Relaxed structures from a DFT study of CH3NH2 adsorbed on Al-terminated Al3Ti(110)

They can include metastable forms and reference structures, such as a clean host or a free molecule. Learned potentials proposed many of the starting structures, and made any amorphous part.

A slab (Al66CH5NTi18), relaxed in rev-vdW-DF2 with the first 48 atoms held:
91
Lattice="10.842 0 0 -2.7105 12.9145 0 0 0 25" pbc="T T F"
Al 1.355 2.152 6
Al 4.066 2.152 6
Al 6.776 2.152 6
Al 9.487 2.152 6
Al -1.355 6.457 6
Al 1.355 6.457 6
Al 4.066 6.457 6
Al 6.776 6.457 6
Al -1.355 10.762 6
Al 1.355 10.762 6
Al 4.066 10.762 6
Al 6.776 10.762 6
Al 0 0 7.355
Ti 2.711 0 7.355
Al 5.421 0 7.355
Ti 8.132 0 7.355
Ti 0 4.305 7.355
Al 2.71 4.305 7.355
Ti 5.421 4.305 7.355
Al 8.132 4.305 7.355
Al 0 8.61 7.355
Ti 2.711 8.61 7.355
Al 5.421 8.61 7.355
Ti 8.131 8.61 7.355
Al 1.355 2.152 8.71
Al 4.066 2.152 8.71
Al 6.776 2.152 8.71
Al 9.487 2.152 8.71
Al -1.355 6.457 8.71
Al 1.355 6.457 8.71
Al 4.066 6.457 8.71
Al 6.776 6.457 8.71
Al -1.355 10.762 8.71
Al 1.355 10.762 8.71
Al 4.066 10.762 8.71
Al 6.776 10.762 8.71
Ti 0 0 10.066
Al 2.711 0 10.066
Ti 5.421 0 10.066
Al 8.132 0 10.066
Al 0 4.305 10.066
Ti 2.71 4.305 10.066
Al 5.421 4.305 10.066
Ti 8.132 4.305 10.066
Ti 0 8.61 10.066
Al 2.711 8.61 10.066
Ti 5.421 8.61 10.066
Al 8.131 8.61 10.066
Al 1.36 2.154 11.386
Al 4.067 2.152 11.402
Al 6.774 2.151 11.386
Al 9.487 2.154 11.422
Al -1.354 6.454 11.411
Al 1.355 6.458 11.409
Al 4.069 6.46 11.407
Al 6.778 6.457 11.407
Al -1.357 10.762 11.409
Al 1.353 10.759 11.407
Al 4.067 10.762 11.41
Al 6.776 10.765 11.41
Ti 8.124 0.007 12.782
Ti 0.011 4.301 12.776
Ti 5.424 4.304 12.777
Ti 2.711 8.61 12.786
Ti 8.132 8.607 12.784
Ti -0.001 12.912 12.776
Al 2.721 4.319 12.946
Al 2.703 12.898 12.945
Al 10.832 0.028 12.993
Al 8.143 4.277 12.976
Al 0.001 8.605 12.962
Al 5.422 8.612 12.961
Al 6.75 2.128 14.01
Al 1.384 2.168 14.009
Al 4.066 2.15 14.05
Al -1.349 6.447 14.062
Al 1.357 6.452 14.061
Al 4.07 6.457 14.062
Al 6.781 6.459 14.058
Al -1.358 10.759 14.059
Al 1.353 10.76 14.062
Al 4.069 10.767 14.063
Al 6.774 10.766 14.059
Al 9.487 2.165 14.179
N 9.493 2.32 16.259
H 8.593 2.726 16.547
H -0.627 3.014 16.494
H 8.956 0.328 16.694
H -0.134 0.642 16.663
C 9.737 1.044 16.982
H 9.734 1.185 18.072

A slab (Al66CH5NTi18), relaxed in rev-vdW-DF2 with the first 48 atoms held:
91
Lattice="10.842 0 0 -2.7105 12.9145 0 0 0 25" pbc="T T F"
Al 1.355 2.152 6
Al 4.066 2.152 6
Al 6.776 2.152 6
Al 9.487 2.152 6
Al -1.355 6.457 6
Al 1.355 6.457 6
Al 4.066 6.457 6
Al 6.776 6.457 6
Al -1.355 10.762 6
Al 1.355 10.762 6
Al 4.066 10.762 6
Al 6.776 10.762 6
Al 0 0 7.355
Ti 2.711 0 7.355
Al 5.421 0 7.355
Ti 8.132 0 7.355
Ti 0 4.305 7.355
Al 2.71 4.305 7.355
Ti 5.421 4.305 7.355
Al 8.132 4.305 7.355
Al 0 8.61 7.355
Ti 2.711 8.61 7.355
Al 5.421 8.61 7.355
Ti 8.131 8.61 7.355
Al 1.355 2.152 8.71
Al 4.066 2.152 8.71
Al 6.776 2.152 8.71
Al 9.487 2.152 8.71
Al -1.355 6.457 8.71
Al 1.355 6.457 8.71
Al 4.066 6.457 8.71
Al 6.776 6.457 8.71
Al -1.355 10.762 8.71
Al 1.355 10.762 8.71
Al 4.066 10.762 8.71
Al 6.776 10.762 8.71
Ti 0 0 10.066
Al 2.711 0 10.066
Ti 5.421 0 10.066
Al 8.132 0 10.066
Al 0 4.305 10.066
Ti 2.71 4.305 10.066
Al 5.421 4.305 10.066
Ti 8.132 4.305 10.066
Ti 0 8.61 10.066
Al 2.711 8.61 10.066
Ti 5.421 8.61 10.066
Al 8.131 8.61 10.066
Al 1.355 2.152 11.408
Al 4.069 2.151 11.407
Al 6.778 2.153 11.408
Al 9.488 2.155 11.412
Al -1.355 6.456 11.422
Al 1.36 6.456 11.386
Al 4.067 6.458 11.402
Al 6.774 6.459 11.387
Al -1.356 10.76 11.411
Al 1.353 10.762 11.409
Al 4.063 10.765 11.407
Al 6.777 10.763 11.409
Ti 2.712 -0.001 12.784
Ti 8.132 0.004 12.786
Ti 0.011 4.309 12.776
Ti 5.424 4.305 12.778
Ti 2.709 8.612 12.777
Ti 8.124 8.602 12.782
Al 2.721 4.292 12.946
Al 5.414 8.626 12.945
Al 0.001 0.002 12.964
Al 5.422 0 12.959
Al 8.143 4.332 12.976
Al -0.01 8.583 12.992
Al 1.384 6.442 14.01
Al 4.066 6.46 14.05
Al 6.749 6.482 14.011
Al 1.357 2.157 14.06
Al 4.069 2.153 14.062
Al 6.781 2.152 14.058
Al 9.494 2.163 14.063
Al -1.359 10.758 14.06
Al 1.352 10.764 14.059
Al 4.065 10.764 14.063
Al 6.779 10.759 14.061
Al 9.486 6.445 14.179
N 9.494 6.291 16.259
H -0.634 5.588 16.492
H 8.589 5.898 16.549
H -0.109 7.952 16.661
H 8.986 8.291 16.694
C -1.086 7.563 16.981
H -1.088 7.424 18.071

A slab (Al66CH5NTi18), relaxed in rev-vdW-DF2 with the first 48 atoms held:
91
Lattice="10.842 0 0 -2.7105 12.9145 0 0 0 25" pbc="T T F"
Al 1.355 2.152 6
Al 4.066 2.152 6
Al 6.776 2.152 6
Al 9.487 2.152 6
Al -1.355 6.457 6
Al 1.355 6.457 6
Al 4.066 6.457 6
Al 6.776 6.457 6
Al -1.355 10.762 6
Al 1.355 10.762 6
Al 4.066 10.762 6
Al 6.776 10.762 6
Al 0 0 7.355
Ti 2.711 0 7.355
Al 5.421 0 7.355
Ti 8.132 0 7.355
Ti 0 4.305 7.355
Al 2.71 4.305 7.355
Ti 5.421 4.305 7.355
Al 8.132 4.305 7.355
Al 0 8.61 7.355
Ti 2.711 8.61 7.355
Al 5.421 8.61 7.355
Ti 8.131 8.61 7.355
Al 1.355 2.152 8.71
Al 4.066 2.152 8.71
Al 6.776 2.152 8.71
Al 9.487 2.152 8.71
Al -1.355 6.457 8.71
Al 1.355 6.457 8.71
Al 4.066 6.457 8.71
Al 6.776 6.457 8.71
Al -1.355 10.762 8.71
Al 1.355 10.762 8.71
Al 4.066 10.762 8.71
Al 6.776 10.762 8.71
Ti 0 0 10.066
Al 2.711 0 10.066
Ti 5.421 0 10.066
Al 8.132 0 10.066
Al 0 4.305 10.066
Ti 2.71 4.305 10.066
Al 5.421 4.305 10.066
Ti 8.132 4.305 10.066
Ti 0 8.61 10.066
Al 2.711 8.61 10.066
Ti 5.421 8.61 10.066
Al 8.131 8.61 10.066
Al 1.356 2.151 11.422
Al 4.07 2.151 11.387
Al 6.777 2.153 11.402
Al 9.485 2.154 11.386
Al -1.355 6.458 11.409
Al 1.355 6.455 11.411
Al 4.064 6.457 11.409
Al 6.774 6.46 11.407
Al -1.355 10.764 11.412
Al 1.355 10.761 11.408
Al 4.068 10.76 11.407
Al 6.778 10.763 11.408
Ti 2.721 0.004 12.776
Ti 8.134 0 12.778
Ti -0.008 4.298 12.782
Ti 5.419 4.307 12.777
Ti 2.711 8.609 12.784
Ti 8.132 8.614 12.786
Al 8.123 4.321 12.945
Al 2.72 12.902 12.946
Al 0.01 0.027 12.975
Al 2.7 4.278 12.992
Al 0.001 8.612 12.964
Al 5.421 8.61 12.959
Al 4.093 2.137 14.01
Al 6.775 2.155 14.05
Al 9.459 2.177 14.01
Al -1.353 6.454 14.061
Al 1.351 6.454 14.06
Al 4.062 6.459 14.059
Al 6.775 6.459 14.063
Al -1.349 10.772 14.064
Al 1.356 10.767 14.06
Al 4.068 10.762 14.062
Al 6.78 10.762 14.058
Al 1.354 2.139 14.178
N 1.355 1.983 16.258
H 2.075 1.288 16.495
H 0.453 1.578 16.542
H 2.571 3.658 16.669
H 0.82 3.976 16.692
C 1.598 3.257 16.983
H 1.59 3.116 18.073

A slab (Al66CH5NTi18), relaxed in rev-vdW-DF2 with the first 48 atoms held:
91
Lattice="10.842 0 0 -2.7105 12.9145 0 0 0 25" pbc="T T F"
Al 1.355 2.152 6
Al 4.066 2.152 6
Al 6.776 2.152 6
Al 9.487 2.152 6
Al -1.355 6.457 6
Al 1.355 6.457 6
Al 4.066 6.457 6
Al 6.776 6.457 6
Al -1.355 10.762 6
Al 1.355 10.762 6
Al 4.066 10.762 6
Al 6.776 10.762 6
Al 0 0 7.355
Ti 2.711 0 7.355
Al 5.421 0 7.355
Ti 8.132 0 7.355
Ti 0 4.305 7.355
Al 2.71 4.305 7.355
Ti 5.421 4.305 7.355
Al 8.132 4.305 7.355
Al 0 8.61 7.355
Ti 2.711 8.61 7.355
Al 5.421 8.61 7.355
Ti 8.131 8.61 7.355
Al 1.355 2.152 8.71
Al 4.066 2.152 8.71
Al 6.776 2.152 8.71
Al 9.487 2.152 8.71
Al -1.355 6.457 8.71
Al 1.355 6.457 8.71
Al 4.066 6.457 8.71
Al 6.776 6.457 8.71
Al -1.355 10.762 8.71
Al 1.355 10.762 8.71
Al 4.066 10.762 8.71
Al 6.776 10.762 8.71
Ti 0 0 10.066
Al 2.711 0 10.066
Ti 5.421 0 10.066
Al 8.132 0 10.066
Al 0 4.305 10.066
Ti 2.71 4.305 10.066
Al 5.421 4.305 10.066
Ti 8.132 4.305 10.066
Ti 0 8.61 10.066
Al 2.711 8.61 10.066
Ti 5.421 8.61 10.066
Al 8.131 8.61 10.066
Al 6.778 2.15 11.412
Al 1.358 2.155 11.407
Al 4.067 2.152 11.408
Al 9.487 2.152 11.409
Al 1.355 6.457 11.41
Al 4.064 6.46 11.412
Al 6.774 6.457 11.408
Al 9.483 6.454 11.407
Al -1.354 10.762 11.403
Al 1.353 10.76 11.379
Al 4.067 10.763 11.424
Al 6.781 10.764 11.383
Ti 2.712 0.001 12.776
Ti 0 4.304 12.786
Ti 5.421 4.304 12.785
Ti 2.702 8.616 12.781
Ti 8.129 8.608 12.776
Ti 5.431 12.908 12.777
Al 0.009 0.014 12.945
Al -0.009 8.591 12.948
Al 2.711 4.307 12.962
Al 8.132 4.299 12.963
Al 5.41 8.637 12.99
Al 2.72 12.889 12.982
Al 1.327 10.741 13.994
Al -1.355 10.761 14.05
Al 6.803 10.778 14.003
Al 6.78 2.143 14.065
Al 9.487 2.146 14.062
Al 1.359 2.152 14.062
Al 4.069 2.155 14.059
Al 1.356 6.461 14.062
Al 4.061 6.464 14.063
Al 6.773 6.453 14.058
Al 9.483 6.454 14.063
Al 4.049 10.763 14.185
N 4.184 10.966 16.268
H 4.641 11.881 16.382
H 4.878 10.271 16.573
H 2.266 11.666 16.801
H 2.492 9.906 16.954
C 2.967 10.882 17.116
H 3.203 11.009 18.182

A slab (Al66CH5NTi18), relaxed in rev-vdW-DF2 with the first 48 atoms held:
91
Lattice="10.842 0 0 -2.7105 12.9145 0 0 0 25" pbc="T T F"
Al 1.355 2.152 6
Al 4.066 2.152 6
Al 6.776 2.152 6
Al 9.487 2.152 6
Al -1.355 6.457 6
Al 1.355 6.457 6
Al 4.066 6.457 6
Al 6.776 6.457 6
Al -1.355 10.762 6
Al 1.355 10.762 6
Al 4.066 10.762 6
Al 6.776 10.762 6
Al 0 0 7.355
Ti 2.711 0 7.355
Al 5.421 0 7.355
Ti 8.132 0 7.355
Ti 0 4.305 7.355
Al 2.71 4.305 7.355
Ti 5.421 4.305 7.355
Al 8.132 4.305 7.355
Al 0 8.61 7.355
Ti 2.711 8.61 7.355
Al 5.421 8.61 7.355
Ti 8.131 8.61 7.355
Al 1.355 2.152 8.71
Al 4.066 2.152 8.71
Al 6.776 2.152 8.71
Al 9.487 2.152 8.71
Al -1.355 6.457 8.71
Al 1.355 6.457 8.71
Al 4.066 6.457 8.71
Al 6.776 6.457 8.71
Al -1.355 10.762 8.71
Al 1.355 10.762 8.71
Al 4.066 10.762 8.71
Al 6.776 10.762 8.71
Ti 0 0 10.066
Al 2.711 0 10.066
Ti 5.421 0 10.066
Al 8.132 0 10.066
Al 0 4.305 10.066
Ti 2.71 4.305 10.066
Al 5.421 4.305 10.066
Ti 8.132 4.305 10.066
Ti 0 8.61 10.066
Al 2.711 8.61 10.066
Ti 5.421 8.61 10.066
Al 8.131 8.61 10.066
Al 1.355 2.154 11.422
Al 4.068 2.151 11.386
Al 6.775 2.152 11.402
Al 9.483 2.154 11.387
Al -1.355 6.458 11.408
Al 1.355 6.455 11.412
Al 4.064 6.457 11.408
Al 6.774 6.459 11.407
Al -1.355 10.764 11.411
Al 1.354 10.762 11.409
Al 4.068 10.759 11.407
Al 6.778 10.763 11.409
Ti 2.718 0.007 12.782
Ti -0.011 4.301 12.776
Ti 5.419 4.305 12.778
Ti 2.71 8.606 12.786
Ti 8.131 8.611 12.784
Ti 5.423 12.912 12.777
Al 8.122 4.318 12.946
Al 2.719 12.898 12.945
Al 0.011 0.027 12.993
Al 2.7 4.278 12.975
Al -0.001 8.608 12.964
Al 5.42 8.609 12.959
Al 4.094 2.128 14.01
Al 6.777 2.15 14.05
Al 9.46 2.168 14.01
Al 1.349 6.447 14.063
Al 4.061 6.458 14.058
Al 6.774 6.457 14.062
Al 9.486 6.452 14.059
Al -1.351 10.766 14.06
Al 1.353 10.765 14.061
Al 4.067 10.76 14.063
Al 6.78 10.761 14.059
Al 1.357 2.166 14.177
N 1.356 2.326 16.257
H 2.259 2.728 16.54
H 0.638 3.022 16.492
H 1.886 0.331 16.693
H 0.136 0.654 16.67
C 1.11 1.052 16.984
H 1.119 1.195 18.073
